Relaxed structures from a DFT study of the gas-phase protolysis TiCl4 + HCOOH → Ti(HCOO)Cl3 + HCl

They can include metastable forms and fragments. Learned potentials proposed many of the starting structures.

A free molecule (1 C, 3 Cl, 1 H, 2 O and 1 Ti atoms, singlet), relaxed in ωB97X-D3(BJ):
8
pbc="F F F"
Ti 0.195 0.415 0.746
Cl 0.736 2.52 0.829
Cl 1.926 -0.556 1.603
Cl -1.551 0.317 2.016
O -0.376 -1.383 -0.289
C -0.34 -0.707 -1.338
H -0.571 -1.137 -2.329
O -0.02 0.531 -1.238

The reactants' complex (1 C, 4 Cl, 2 H, 2 O and 1 Ti atoms, singlet), relaxed in ωB97X-D3(BJ):
10
pbc="F F F"
Ti 0.364 0.618 1.291
Cl 2.46 0.042 1.132
Cl -0.502 1.999 -0.267
Cl -0.992 -0.639 2.445
Cl 0.612 2.198 2.765
O 0.1 -0.977 -0.23
C -0.277 -1.213 -1.367
H -0.234 -2.234 -1.783
O -0.76 -0.341 -2.211
H -0.771 0.547 -1.775
